Relaxed point defects in Ga6Te5Se (P-1)

Each is one defect in a periodic cell, named by the atoms that it adds and removes. Nearby atoms may have rearranged, and its site needn't be the most stable one. Unless it was free, the lattice is the bulk crystal's, which may come from another functional.

One interstitial Se atom (Ga24Se5Te20, charge -2), loosely relaxed in r2SCAN+rVV10:
49
Lattice="7.1456 -7.8684 -0.0139 6.2578 0.6182 10.0472 -4.5198 -7.2183 10.0536" pbc="T T T"
Ga 4.99 -4.991 0.81
Te 5.986 -7.482 1.697
Te 1.707 -2.676 1.837
Ga 2.86 -5.326 2.202
Ga 5.007 -7.315 4.158
Te 4.014 -4.963 4.809
Te 8.774 -6.182 5.425
Te -0.162 -6.168 5.585
Te 0.789 -2.26 5.582
Ga 6.673 -7.801 5.832
Ga -1.404 -3.806 5.857
Ga 10.179 -6.421 7.609
Ga 0.607 -6.457 8.127
Ga 1.568 -2.364 8.119
Te 5.456 -7.645 8.246
Te 6.303 -3.473 8.235
Te 2.701 -4.799 8.309
Te 4.827 -11.486 8.382
Se 1.605 -8.714 8.411
Se 3.51 -0.83 8.388
Ga 6.656 -9.793 9.311
Ga -1.421 -5.961 9.328
Se 9.023 -5.591 9.471
Ga 6.671 -5.747 9.555
Ga 10.151 -8.18 10.789
Ga 1.383 -8.711 10.871
Ga 2.294 -4.658 10.896
Te 4 -2.802 11.717
Te 2.689 -10.825 11.849
Te 3.222 -6.994 11.75
Se -1.659 -5.955 11.758
Te 6.224 -9.743 11.886
Ga 7.344 -12.171 11.999
Ga -0.714 -8.301 12.026
Se 6.453 -5.907 11.952
Ga 8.109 -7.79 12.085
Ga 1.494 -10.612 14.211
Ga 10.254 -10.565 14.213
Ga 2.293 -6.759 14.246
Te 8.196 -12.279 14.51
Te 0.161 -8.319 14.571
Te 9.065 -8.19 14.608
Te 5.294 -9.493 15.633
Ga 3.118 -11.008 15.944
Ga 3.998 -7.181 15.936
Te 7.691 -12.009 18.09
Ga 6.089 -9.861 18.185
Te 3.032 -7.049 18.429
Ga 3.953 -9.496 19.362

One interstitial Se atom (Ga24Se5Te20, charge -4), loosely relaxed in r2SCAN+rVV10:
49
Lattice="7.1456 -7.8684 -0.0139 6.2578 0.6182 10.0472 -4.5198 -7.2183 10.0536" pbc="T T T"
Te 5.792 -7.356 1.703
Ga 2.729 -4.643 1.984
Te 1.108 -2.458 1.985
Ga 4.897 -7.308 4.149
Ga 5.786 -3.48 4.167
Te 3.561 -4.959 4.496
Te -0.137 -6.26 5.59
Te 8.813 -6.224 5.617
Te 0.645 -2.223 5.646
Ga 6.589 -7.69 5.881
Ga 7.419 -3.95 5.875
Ga -1.416 -3.921 5.931
Ga 0.71 -6.598 8.15
Ga 9.641 -6.349 8.159
Ga 1.497 -2.393 8.175
Se 2.326 -8.396 8.334
Te 2.66 -4.758 8.334
Te 6.355 -3.717 8.35
Te 4.783 -11.601 8.419
Se 10.513 -8.674 8.44
Te 5.693 -7.497 8.423
Se -0.641 -9.569 9.064
Ga 6.571 -9.853 9.287
Ga -1.381 -6.173 9.373
Ga 7.59 -5.888 9.353
Ga 7.821 -1.857 9.476
Ga 0.093 -11.444 10.536
Ga 1.546 -8.128 10.801
Ga 10.368 -8.542 10.912
Ga 2.336 -4.821 10.97
Te 2.329 -10.739 11.774
Se -1.733 -6.055 11.781
Se 7.276 -5.872 11.776
Te 4.105 -3.024 11.83
Te 6.206 -9.874 11.868
Ga 7.314 -12.391 12.004
Te 3.699 -6.85 12.035
Ga -0.628 -8.597 12.065
Ga 8.276 -8.159 12.064
Ga 10.233 -10.725 14.299
Ga 2.305 -6.74 14.307
Te 8.093 -12.32 14.58
Te 9.055 -8.335 14.633
Te 0.27 -8.327 14.84
Te 4.838 -9.512 15.404
Ga 3.931 -7.143 15.996
Ga 7.334 -9.779 16.929
Te 2.735 -6.815 18.36
Te 7.287 -12.213 18.522

One interstitial Se atom (Ga24Se5Te20, charge +1, atomic moments summing to 0.6 μB), relaxed in r2SCAN+rVV10:
49
Lattice="7.1456 -7.8684 -0.0139 6.2578 0.6182 10.0472 -4.5198 -7.2183 10.0536" pbc="T T T"
Ga 4.926 -5.376 0.892
Te 5.988 -7.618 1.82
Ga 2.774 -4.947 1.948
Te 1.714 -2.462 1.861
Ga 5.114 -3.318 4.019
Ga 4.925 -7.337 4.261
Te 3.358 -5.154 4.508
Te -0.2 -6.216 5.564
Te 8.834 -6.222 5.63
Te 0.726 -2.165 5.616
Ga -1.347 -3.836 5.901
Ga 6.606 -7.692 5.961
Te 5.853 -2.784 6.426
Ga 0.635 -6.406 8.102
Ga 9.707 -6.551 8.165
Ga 1.518 -2.379 8.158
Te 4.72 -11.436 8.336
Te 2.731 -4.752 8.303
Te 5.607 -7.432 8.422
Se 1.851 -8.59 8.464
Se 3.517 -0.911 8.499
Se 7.336 -3.836 8.783
Ga 6.574 -9.781 9.292
Ga -1.441 -5.858 9.259
Ga 7.7 -6.18 9.463
Ga 10.356 -8.663 10.928
Ga 1.403 -8.525 10.877
Ga 2.344 -4.722 10.915
Se 5.4 -13.588 11.682
Se 7.191 -5.972 11.824
Te 4.234 -3.083 11.809
Te 6.18 -9.768 11.907
Ga -0.748 -7.949 11.876
Te 3.335 -7.007 11.865
Ga 7.404 -12.13 12.046
Te 2.169 -10.854 12.006
Ga 8.309 -8.172 12.153
Ga 10.354 -10.713 14.263
Ga 2.222 -6.788 14.3
Te -0.182 -8.004 14.44
Te 8.212 -12.272 14.599
Te 9.133 -8.375 14.671
Te 5.467 -9.403 15.731
Ga 3.922 -7.211 15.991
Ga 3.644 -11.086 16.482
Ga 6.242 -9.547 18.268
Te 7.234 -12.036 18.424
Te 2.927 -6.952 18.462
Ga 4.178 -9.079 19.461

One interstitial Se atom (Ga24Se5Te20, charge +3, atomic moments summing to 0.6 μB), loosely relaxed in r2SCAN+rVV10:
49
Lattice="7.1456 -7.8684 -0.0139 6.2578 0.6182 10.0472 -4.5198 -7.2183 10.0536" pbc="T T T"
Ga 5.281 -5.459 0.744
Te 2.132 -2.587 1.646
Te 6.183 -7.768 1.702
Ga 3.184 -5.071 1.857
Se 0.733 -3.561 3.7
Ga 4.973 -7.43 4.05
Ga 5.908 -3.428 4.135
Te 3.831 -5.075 4.441
Te 8.856 -6.18 5.487
Te -0.258 -6.125 5.58
Ga 6.584 -7.452 5.837
Te 0.412 -2.164 5.797
Ga -1.715 -3.915 5.992
Ga 9.557 -6.434 8.046
Ga 0.506 -6.39 8.129
Te 5.585 -7.47 8.312
Te 2.686 -4.847 8.273
Te 6.44 -3.64 8.267
Ga 1.585 -2.465 8.281
Se 1.568 -8.63 8.377
Se 3.421 -0.826 8.364
Te 4.583 -11.446 8.47
Ga 6.516 -9.795 9.191
Ga -1.54 -5.885 9.338
Ga 7.532 -5.863 9.255
Ga 1.482 -8.632 10.818
Ga 10.4 -8.605 10.812
Ga 2.282 -4.771 10.889
Se 7.372 -5.803 11.71
Se 5.428 -13.701 11.772
Te 2.47 -10.898 11.754
Te 6.251 -9.685 11.797
Te 3.344 -7.001 11.823
Te 4.094 -3.066 11.796
Ga 7.332 -12.115 12.002
Ga 8.363 -8.058 12.015
Ga -0.477 -7.934 12.096
Ga 10.15 -10.666 14.212
Ga 2.204 -6.71 14.251
Te 8.06 -12.27 14.534
Te 0.118 -8.334 14.626
Te 9.078 -8.268 14.575
Te 5.182 -9.409 15.6
Ga 3.081 -11.055 15.876
Ga 3.878 -7.096 15.929
Ga 6.008 -9.654 18.117
Te 7.191 -12.032 18.238
Te 2.786 -6.834 18.384
Ga 3.767 -9.164 19.028

One interstitial Se atom (Ga24Se5Te20, charge -1, atomic moments summing to 0.6 μB), loosely relaxed in r2SCAN+rVV10:
49
Lattice="7.1456 -7.8684 -0.0139 6.2578 0.6182 10.0472 -4.5198 -7.2183 10.0536" pbc="T T T"
Ga 5.041 -5.22 0.806
Te 5.991 -7.565 1.76
Te 1.715 -2.498 1.813
Ga 2.883 -4.951 2.065
Ga 4.932 -7.334 4.198
Ga 5.899 -3.442 4.204
Te 3.789 -4.994 4.662
Te 8.732 -6.201 5.399
Te -0.141 -6.19 5.592
Te 0.751 -2.217 5.574
Ga 6.613 -7.772 5.881
Ga -1.383 -3.831 5.867
Ga 10.209 -6.516 7.529
Ga 0.607 -6.453 8.13
Ga 1.577 -2.356 8.097
Te 5.413 -7.617 8.312
Te 2.695 -4.788 8.295
Te 6.316 -3.49 8.297
Se 3.583 -0.902 8.349
Te 4.825 -11.473 8.371
Se 1.593 -8.709 8.415
Ga 6.66 -9.782 9.297
Ga -1.42 -5.933 9.327
Se 9.044 -5.775 9.403
Ga 6.716 -5.76 9.59
Ga 10.188 -8.297 10.752
Ga 1.431 -8.647 10.876
Ga 2.319 -4.654 10.897
Te 4.082 -2.872 11.733
Te 3.306 -6.965 11.781
Se -1.668 -5.885 11.764
Te 2.544 -10.854 11.863
Te 6.166 -9.73 11.876
Ga 7.363 -12.134 12.013
Ga -0.651 -8.159 12.031
Se 6.857 -5.812 12.041
Ga 8.159 -7.965 12.085
Ga 10.297 -10.627 14.215
Ga 2.299 -6.755 14.257
Te 8.202 -12.281 14.538
Te 0.151 -8.307 14.584
Te 9.057 -8.285 14.613
Te 5.216 -9.524 15.63
Ga 4 -7.167 15.932
Ga 3.045 -11.057 15.969
Te 7.63 -11.988 18.166
Ga 6.041 -9.816 18.168
Te 2.989 -6.983 18.406
Ga 3.915 -9.358 19.322

One interstitial Se atom (Ga24Se5Te20, charge -3, atomic moments summing to 0.6 μB), loosely relaxed in r2SCAN+rVV10:
49
Lattice="7.1456 -7.8684 -0.0139 6.2578 0.6182 10.0472 -4.5198 -7.2183 10.0536" pbc="T T T"
Te 5.84 -7.399 1.686
Ga 2.8 -4.754 1.967
Te 1.387 -2.417 1.996
Ga 4.937 -7.35 4.129
Ga 5.719 -3.511 4.201
Te 3.545 -5.039 4.493
Te -0.159 -6.306 5.633
Te 8.786 -6.213 5.589
Te 0.66 -2.253 5.635
Ga 6.609 -7.725 5.863
Ga 7.375 -3.955 5.897
Ga -1.406 -3.938 5.936
Ga 9.632 -6.362 8.121
Ga 0.677 -6.571 8.201
Ga 1.486 -2.393 8.164
Te 2.648 -4.749 8.336
Te 4.739 -11.57 8.405
Se 10.503 -8.683 8.412
Te 5.686 -7.502 8.385
Te 6.329 -3.716 8.383
Se 2.291 -8.36 8.516
Se -0.599 -9.674 9.043
Ga 6.562 -9.84 9.279
Ga 7.586 -5.901 9.331
Ga -1.434 -6.075 9.351
Ga 7.873 -1.906 9.45
Ga 0.12 -11.621 10.454
Ga 10.382 -8.548 10.891
Ga 1.594 -8.34 10.903
Ga 2.38 -4.718 10.97
Te 2.286 -10.818 11.804
Se -1.718 -5.905 11.785
Se 7.279 -5.873 11.763
Te 6.169 -9.801 11.864
Te 4.199 -2.994 11.856
Ga 7.359 -12.234 12.008
Ga -0.626 -8.231 12.038
Te 3.565 -6.849 12.04
Ga 8.296 -8.154 12.071
Ga 10.261 -10.714 14.307
Ga 2.247 -6.719 14.362
Te 8.085 -12.272 14.581
Te 9.082 -8.331 14.648
Te 0.154 -8.326 14.715
Te 4.784 -9.534 15.379
Ga 3.897 -7.175 16.025
Ga 7.265 -9.753 16.956
Te 7.321 -12.277 18.414
Te 2.74 -6.851 18.408

Ga in place of one Te atom (Ga25Se4Te19, charge +1), relaxed in r2SCAN+rVV10:
48
Lattice="7.1456 -7.8684 -0.0139 6.2578 0.6182 10.0472 -4.5198 -7.2183 10.0536" pbc="T T T"
Ga 5.032 -5.299 0.77
Te 6.084 -7.6 1.56
Te 1.758 -2.495 1.796
Ga 2.958 -4.878 1.953
Ga 5.091 -7.447 4.041
Ga 5.822 -3.512 4.172
Te 3.728 -5.183 4.485
Te 8.785 -6.179 5.457
Te 0.735 -2.285 5.543
Te -0.058 -6.261 5.615
Ga 6.688 -7.781 5.814
Ga -1.292 -3.944 5.941
Ga 9.553 -6.353 7.992
Ga 1.536 -2.339 8.096
Ga 0.633 -6.377 8.189
Se 3.448 -0.735 8.179
Te 4.722 -11.425 8.325
Te 5.594 -7.46 8.255
Te 6.525 -3.53 8.296
Se 1.645 -8.624 8.407
Te 2.762 -4.692 8.46
Ga 6.583 -9.734 9.195
Ga 7.509 -5.823 9.207
Ga -1.446 -5.832 9.325
Ga 10.371 -8.425 10.566
Ga 1.39 -8.581 10.851
Ga 2.247 -4.757 11.064
Ga 8.265 -7.937 11.708
Se 7.208 -5.704 11.668
Se 5.431 -13.658 11.762
Te 2.371 -10.875 11.76
Te 6.173 -9.638 11.807
Te 3.328 -6.98 11.881
Ga 3.364 -2.515 11.999
Ga -0.659 -8.049 12.059
Ga 7.276 -12.038 12.158
Te 9.331 -8.578 14.164
Ga 10.294 -11.175 14.338
Ga 2.217 -6.822 14.345
Te 0.083 -8.387 14.593
Te 8.007 -12.382 14.687
Te 5.178 -9.445 15.582
Ga 3.044 -11.045 15.883
Ga 3.982 -7.106 15.981
Ga 5.967 -9.573 18.13
Te 7.158 -11.953 18.282
Te 2.911 -6.825 18.417
Ga 3.891 -9.132 19.294

Ga in place of one Te atom (Ga25Se4Te19, charge +3), loosely relaxed in r2SCAN+rVV10:
48
Lattice="7.1456 -7.8684 -0.0139 6.2578 0.6182 10.0472 -4.5198 -7.2183 10.0536" pbc="T T T"
Ga 5.082 -5.349 0.784
Te 6.05 -7.627 1.726
Te 1.701 -2.472 1.812
Ga 3.02 -4.798 1.967
Ga 4.956 -7.393 4.177
Ga 5.839 -3.439 4.205
Te 3.73 -5.055 4.503
Te -0.181 -6.183 5.487
Te 8.818 -6.18 5.468
Te 0.747 -2.281 5.604
Ga 6.719 -7.769 5.784
Ga -1.412 -3.843 5.891
Ga 9.644 -6.428 7.981
Ga 0.549 -6.438 8.05
Ga 1.566 -2.377 8.119
Te 2.745 -4.88 8.248
Te 4.705 -11.432 8.345
Te 5.669 -7.515 8.313
Te 6.506 -3.616 8.326
Se 1.6 -8.666 8.366
Se 3.477 -0.818 8.364
Ga -1.491 -5.867 9.249
Ga 7.626 -5.87 9.191
Ga 6.595 -9.816 9.278
Ga 1.935 -4.177 10.61
Ga 0.985 -8.848 10.678
Ga 10.362 -8.547 10.788
Ga 4.634 -6.329 11.06
Se 5.313 -13.654 11.705
Se 7.371 -5.843 11.666
Te 4.07 -3.096 11.741
Te 2.379 -10.774 11.775
Te 6.105 -9.627 11.87
Ga 7.154 -12.094 12.074
Ga 8.32 -8.131 12.056
Ga -0.786 -7.963 12.119
Ga 10.274 -10.659 14.256
Te 8.063 -12.188 14.547
Te -0.03 -8.343 14.635
Te 9.067 -8.307 14.593
Ga 1.981 -6.697 14.709
Te 5.172 -9.478 15.591
Ga 3.041 -11.068 15.917
Ga 4.025 -7.148 15.936
Ga 5.923 -9.685 18.127
Te 7.219 -12.007 18.283
Te 2.859 -6.882 18.36
Ga 3.836 -9.171 19.294

Ga in place of one Te atom (Ga25Se4Te19, charge -3), loosely relaxed in r2SCAN+rVV10:
48
Lattice="7.1456 -7.8684 -0.0139 6.2578 0.6182 10.0472 -4.5198 -7.2183 10.0536" pbc="T T T"
Ga 4.945 -5.335 0.839
Te 5.955 -7.581 1.738
Te 1.587 -2.449 1.824
Ga 2.834 -4.839 1.944
Ga 4.884 -7.368 4.177
Ga 5.77 -3.412 4.185
Te 3.639 -5.007 4.482
Te -0.225 -6.161 5.513
Te 8.719 -6.15 5.528
Te 0.68 -2.207 5.554
Ga 6.593 -7.741 5.846
Ga -1.59 -3.767 5.774
Ga 0.553 -6.358 8.041
Ga 9.475 -6.445 8.083
Ga 1.495 -2.388 8.075
Te 2.672 -4.787 8.213
Se 10.508 -8.64 8.301
Te 5.565 -7.515 8.341
Te 4.657 -11.432 8.388
Se 1.506 -8.659 8.369
Te 6.424 -3.582 8.352
Ga 6.578 -9.813 9.272
Ga 7.451 -5.873 9.303
Ga -1.455 -5.839 9.284
Ga 1.349 -8.596 10.842
Ga 10.586 -9.127 10.88
Ga 2.786 -4.395 10.938
Se -1.537 -5.813 11.725
Se 7.246 -5.844 11.735
Ga 4.861 -3.2 11.652
Te 2.313 -10.906 11.781
Te 3.251 -7.001 11.751
Ga 7.645 -12.092 11.87
Te 6.273 -9.737 11.861
Ga 8.507 -8.133 11.886
Ga -0.714 -8.108 12.004
Ga 10.496 -10.675 13.726
Ga 2.204 -6.694 14.189
Te 8.242 -12.207 14.506
Te 9.106 -8.371 14.536
Te 0.069 -8.264 14.564
Te 5.1 -9.449 15.623
Ga 2.958 -11.034 15.93
Ga 3.891 -7.079 15.878
Ga 5.852 -9.609 18.17
Te 7.059 -11.989 18.321
Te 2.851 -6.827 18.375
Ga 3.766 -9.126 19.325

Ga in place of one Te atom (Ga25Se4Te19, charge +2, atomic moments summing to 0.6 μB), relaxed in r2SCAN+rVV10:
48
Lattice="7.1456 -7.8684 -0.0139 6.2578 0.6182 10.0472 -4.5198 -7.2183 10.0536" pbc="T T T"
Ga 5.051 -5.295 0.768
Te 6.001 -7.666 1.646
Te 1.756 -2.495 1.776
Ga 2.986 -4.846 1.961
Ga 5.011 -7.399 4.135
Ga 5.881 -3.476 4.175
Te 3.75 -5.086 4.493
Te 8.801 -6.201 5.449
Te -0.087 -6.227 5.54
Te 0.754 -2.253 5.518
Ga 6.682 -7.769 5.832
Ga -1.267 -3.896 5.935
Ga 9.565 -6.348 7.977
Ga 0.632 -6.433 8.103
Ga 1.519 -2.36 8.066
Se 3.435 -0.762 8.247
Te 4.739 -11.444 8.322
Te 5.601 -7.467 8.277
Te 2.773 -4.716 8.311
Te 6.551 -3.545 8.3
Se 1.683 -8.648 8.368
Ga 6.584 -9.742 9.186
Ga 7.525 -5.835 9.202
Ga -1.423 -5.867 9.278
Ga 10.27 -8.342 10.581
Ga 1.402 -8.648 10.814
Ga 2.14 -4.871 10.818
Se -1.647 -5.822 11.735
Se 7.293 -5.773 11.683
Te 2.441 -10.916 11.765
Te 6.162 -9.674 11.801
Te 3.324 -6.942 11.817
Ga 8.227 -8.008 11.974
Ga 7.308 -12.052 12.135
Ga -0.631 -8.095 12.054
Ga 3.139 -2.532 12.052
Ga 2.251 -6.799 14.302
Ga 10.226 -10.895 14.479
Te 9.136 -8.385 14.459
Te 8.056 -12.357 14.645
Te 0.12 -8.358 14.587
Te 5.216 -9.462 15.588
Ga 3.087 -11.059 15.889
Ga 3.998 -7.131 15.946
Ga 6.004 -9.604 18.125
Te 7.192 -11.995 18.279
Te 2.931 -6.858 18.389
Ga 3.928 -9.148 19.28

Ga in place of one Te atom (Ga25Se4Te19, charge -2, atomic moments summing to 0.5 μB), loosely relaxed in r2SCAN+rVV10:
48
Lattice="7.1456 -7.8684 -0.0139 6.2578 0.6182 10.0472 -4.5198 -7.2183 10.0536" pbc="T T T"
Ga 4.986 -5.329 0.81
Te 6.034 -7.556 1.723
Te 1.627 -2.504 1.802
Ga 2.883 -4.876 1.932
Ga 4.933 -7.384 4.168
Ga 5.787 -3.408 4.172
Te 3.686 -5.033 4.467
Te -0.25 -6.155 5.525
Te 8.739 -6.143 5.493
Te 0.711 -2.224 5.573
Ga 6.634 -7.751 5.844
Ga -1.535 -3.764 5.867
Ga 0.54 -6.364 8.047
Ga 9.5 -6.405 8.039
Ga 1.536 -2.402 8.088
Te 2.689 -4.821 8.19
Se 10.539 -8.61 8.264
Te 5.596 -7.525 8.327
Te 6.431 -3.592 8.34
Te 4.68 -11.418 8.414
Se 1.509 -8.648 8.373
Ga 6.618 -9.807 9.266
Ga 7.479 -5.874 9.274
Ga -1.46 -5.838 9.305
Ga 10.581 -8.819 10.772
Ga 1.313 -8.61 10.833
Ga 2.684 -4.628 10.87
Se 7.281 -5.863 11.712
Se -1.607 -5.788 11.744
Ga 4.304 -3.028 11.677
Te 2.325 -10.885 11.767
Te 3.272 -7.09 11.772
Ga 7.615 -12.134 11.898
Te 6.316 -9.749 11.859
Ga 8.491 -8.127 11.92
Ga -0.739 -8.078 12.021
Ga 10.456 -10.664 13.937
Ga 2.211 -6.725 14.212
Te 8.238 -12.234 14.515
Te 9.1 -8.333 14.538
Te 0.055 -8.273 14.561
Te 5.121 -9.455 15.617
Ga 2.971 -11.03 15.917
Ga 3.891 -7.105 15.905
Ga 5.871 -9.617 18.16
Te 7.102 -11.984 18.297
Te 2.856 -6.833 18.391
Ga 3.781 -9.146 19.3

Ga in place of one Se atom (Ga25Se3Te20, charge +1), relaxed in r2SCAN+rVV10:
48
Lattice="7.1456 -7.8684 -0.0139 6.2578 0.6182 10.0472 -4.5198 -7.2183 10.0536" pbc="T T T"
Ga 5.068 -5.342 0.732
Te 6.031 -7.643 1.658
Ga 2.981 -4.947 1.905
Te 1.682 -2.627 1.87
Ga 4.951 -7.434 4.101
Ga 5.892 -3.576 4.194
Te 3.717 -5.11 4.449
Te 8.834 -6.216 5.421
Te -0.21 -6.168 5.548
Te 0.649 -2.266 5.504
Ga 6.662 -7.751 5.756
Ga -1.499 -3.85 5.851
Ga 9.587 -6.399 8.003
Ga 1.489 -2.367 8.042
Ga 0.658 -6.31 8.053
Te 5.594 -7.385 8.193
Te 2.793 -4.716 8.189
Te 4.649 -11.328 8.311
Te 6.545 -3.513 8.304
Se 3.418 -0.792 8.317
Se 1.537 -8.574 8.483
Ga 6.545 -9.649 9.13
Ga 7.534 -5.829 9.178
Ga -1.249 -5.533 9.397
Ga 10.369 -8.647 10.754
Ga 2.396 -4.691 10.79
Ga 1.283 -8.588 10.938
Ga 7.304 -11.926 11.556
Se 7.332 -5.87 11.637
Te 6.132 -9.586 11.746
Te 2.388 -10.907 11.756
Te 4.223 -3.054 11.755
Te 3.21 -6.974 11.859
Ga 8.336 -8.101 11.954
Ga -1.438 -5.981 12.205
Ga -0.749 -8.325 12.318
Te 7.879 -12.304 14.246
Ga 10.17 -10.742 14.157
Ga 2.137 -6.713 14.342
Te 9.048 -8.353 14.511
Te 0.171 -8.479 14.773
Te 5.101 -9.337 15.634
Ga 3.099 -11.073 15.904
Ga 3.855 -6.992 16.081
Te 7.178 -11.97 18.21
Ga 5.933 -9.591 18.155
Te 3.043 -6.712 18.662
Ga 3.901 -9.123 19.379

Ga in place of one Se atom (Ga25Se3Te20, charge +3), loosely relaxed in r2SCAN+rVV10:
48
Lattice="7.1456 -7.8684 -0.0139 6.2578 0.6182 10.0472 -4.5198 -7.2183 10.0536" pbc="T T T"
Ga 4.935 -5.348 0.788
Te 5.979 -7.576 1.73
Te 1.569 -2.575 1.789
Ga 2.837 -4.963 1.955
Ga 4.899 -7.333 4.184
Ga 5.727 -3.444 4.268
Te 3.592 -5.024 4.493
Te -0.256 -6.153 5.528
Te 8.721 -6.144 5.488
Te 0.708 -2.176 5.549
Ga 6.596 -7.708 5.849
Ga -1.393 -3.747 5.92
Ga 0.756 -6.426 7.973
Ga 9.466 -6.393 8.046
Ga 1.496 -2.31 8.074
Te 2.76 -4.716 8.185
Se 1.579 -8.715 8.298
Te 5.513 -7.487 8.304
Te 6.416 -3.574 8.336
Te 4.649 -11.4 8.367
Se 10.547 -8.624 8.352
Ga -1.443 -5.863 8.869
Ga 6.555 -9.736 9.216
Ga 7.422 -5.873 9.252
Ga 1.422 -8.78 10.694
Ga 10.345 -8.57 10.807
Ga 2.529 -4.483 10.757
Ga 0.195 -6.269 11.641
Se 7.18 -5.873 11.713
Te 2.321 -10.944 11.827
Te 6.081 -9.628 11.825
Te 3.03 -6.911 11.794
Te 4.346 -2.943 11.827
Ga 7.717 -11.591 12.039
Ga 8.29 -8.054 12.024
Ga -0.656 -8.707 12.104
Ga 10.31 -10.57 14.284
Ga 2.089 -6.671 14.373
Te 8.119 -12.129 14.576
Te -0.053 -8.269 14.621
Te 9.016 -8.272 14.574
Te 5.06 -9.426 15.578
Ga 2.966 -11.047 15.949
Ga 3.863 -7.112 15.968
Ga 5.845 -9.662 18.1
Te 7.082 -11.996 18.294
Te 2.79 -6.85 18.438
Ga 3.786 -9.171 19.278

Ga in place of one Se atom (Ga25Se3Te20, charge -1), relaxed in r2SCAN+rVV10:
48
Lattice="7.1456 -7.8684 -0.0139 6.2578 0.6182 10.0472 -4.5198 -7.2183 10.0536" pbc="T T T"
Ga 5.08 -5.301 0.807
Te 6.056 -7.616 1.682
Te 1.67 -2.58 1.802
Ga 2.984 -4.873 1.934
Ga 5.013 -7.372 4.148
Ga 5.908 -3.464 4.173
Te 3.766 -5.045 4.484
Te -0.19 -6.186 5.519
Te 8.867 -6.193 5.487
Te 0.826 -2.205 5.551
Ga 6.715 -7.743 5.82
Ga -1.307 -3.787 5.784
Ga 9.601 -6.413 8.049
Ga 1.49 -2.377 8.113
Te 4.653 -11.326 8.157
Ga 0.319 -6.325 8.161
Te 5.62 -7.456 8.261
Te 2.554 -4.794 8.308
Te 6.518 -3.627 8.284
Se 1.452 -8.558 8.448
Se 3.43 -0.81 8.359
Ga 6.539 -9.765 9.216
Ga 7.551 -5.884 9.231
Ga -1.811 -5.764 9.303
Ga 10.395 -8.639 10.794
Ga 1.183 -8.595 10.923
Ga 2.12 -4.604 10.924
Te 3.154 -6.939 11.717
Ga -1.5 -5.846 11.67
Se 7.37 -5.847 11.686
Te 4.205 -3.084 11.684
Te 2.427 -10.867 11.759
Te 6.169 -9.555 11.826
Ga 8.36 -8.088 11.988
Ga 7.21 -11.982 12.169
Ga -0.851 -8.081 12.213
Ga 10.404 -10.645 14.154
Ga 2.21 -6.726 14.184
Te 9.14 -8.313 14.529
Te 8.278 -12.191 14.597
Te 0.153 -8.37 14.658
Te 5.187 -9.443 15.602
Ga 3.912 -7.111 15.832
Ga 3.097 -11.079 15.89
Ga 5.891 -9.57 18.165
Te 2.751 -6.886 18.247
Te 7.151 -11.946 18.298
Ga 3.791 -9.109 19.287

Ga in place of one Se atom (Ga25Se3Te20, charge -3), loosely relaxed in r2SCAN+rVV10:
48
Lattice="7.1456 -7.8684 -0.0139 6.2578 0.6182 10.0472 -4.5198 -7.2183 10.0536" pbc="T T T"
Ga 5.162 -5.355 0.81
Te 6.135 -7.683 1.686
Te 1.78 -2.575 1.758
Ga 3.053 -4.858 1.909
Ga 5.047 -7.389 4.143
Te 3.84 -5.038 4.463
Te -0.166 -6.158 5.527
Te 8.891 -6.202 5.523
Te 0.807 -2.213 5.519
Ga 6.732 -7.742 5.839
Ga -1.357 -3.792 5.789
Ga 9.629 -6.401 8.07
Ga 1.514 -2.386 8.086
Te 4.718 -11.387 8.204
Ga 0.301 -6.321 8.208
Te 5.66 -7.461 8.285
Te 2.584 -4.781 8.292
Te 6.555 -3.616 8.263
Se 3.448 -0.803 8.342
Se 1.503 -8.557 8.385
Ga 6.574 -9.795 9.218
Ga 7.581 -5.863 9.255
Ga -1.653 -5.784 9.7
Ga 10.386 -8.594 10.786
Ga 1.145 -8.59 10.913
Ga 1.981 -4.659 10.926
Te 2.494 -10.886 11.726
Te 3.207 -6.949 11.678
Se 7.377 -5.792 11.71
Te 4.07 -3.081 11.661
Te 6.249 -9.643 11.809
Ga 8.346 -8.065 11.96
Ga -0.901 -7.618 12.032
Ga 4.629 -13.485 12.116
Ga 6.918 -12.368 12.052
Ga 10.333 -10.678 14.144
Ga 2.279 -6.75 14.15
Ga 1.44 -10.641 14.177
Te 8.239 -12.265 14.519
Te 0.186 -8.344 14.539
Te 9.145 -8.295 14.513
Te 5.244 -9.467 15.57
Ga 3.963 -7.119 15.831
Ga 3.127 -11.067 15.865
Ga 5.969 -9.577 18.142
Te 7.221 -11.978 18.292
Te 2.892 -6.874 18.272
Ga 3.864 -9.122 19.262

Ga in place of one Se atom (Ga25Se3Te20, charge +2, atomic moments summing to 0.6 μB), relaxed in r2SCAN+rVV10:
48
Lattice="7.1456 -7.8684 -0.0139 6.2578 0.6182 10.0472 -4.5198 -7.2183 10.0536" pbc="T T T"
Ga 5.031 -5.326 0.798
Te 5.995 -7.604 1.709
Te 1.57 -2.556 1.797
Ga 2.932 -4.876 1.949
Ga 4.935 -7.349 4.164
Ga 5.839 -3.5 4.219
Te 3.667 -5.033 4.489
Te 8.802 -6.191 5.493
Te -0.238 -6.173 5.609
Te 0.695 -2.206 5.556
Ga 6.635 -7.712 5.829
Ga -1.414 -3.775 5.931
Ga 0.766 -6.461 8.065
Ga 9.526 -6.42 8.057
Ga 1.474 -2.317 8.082
Te 2.735 -4.703 8.225
Se 1.605 -8.743 8.337
Te 5.539 -7.45 8.275
Te 6.474 -3.601 8.325
Te 4.663 -11.399 8.392
Se 3.417 -0.8 8.381
Ga -1.46 -5.87 8.949
Ga 6.543 -9.693 9.233
Ga 7.485 -5.886 9.253
Ga 1.309 -8.96 10.754
Ga 10.381 -8.635 10.828
Ga 2.393 -4.321 10.787
Ga -0.148 -6.127 11.518
Te 2.709 -6.829 11.733
Se 7.314 -5.847 11.711
Te 2.501 -11.031 11.835
Te 6.039 -9.466 11.831
Te 4.377 -3.01 11.857
Ga 7.49 -11.59 11.982
Ga 8.335 -8.069 12.027
Ga -0.735 -8.489 12.054
Ga 10.292 -10.631 14.271
Ga 2.032 -6.665 14.331
Te 8.06 -12.116 14.528
Te 0.011 -8.385 14.6
Te 9.063 -8.291 14.578
Te 5.077 -9.411 15.587
Ga 3.03 -11.093 15.938
Ga 3.827 -7.099 15.928
Ga 5.869 -9.647 18.103
Te 7.116 -11.989 18.286
Te 2.791 -6.856 18.43
Ga 3.808 -9.165 19.296
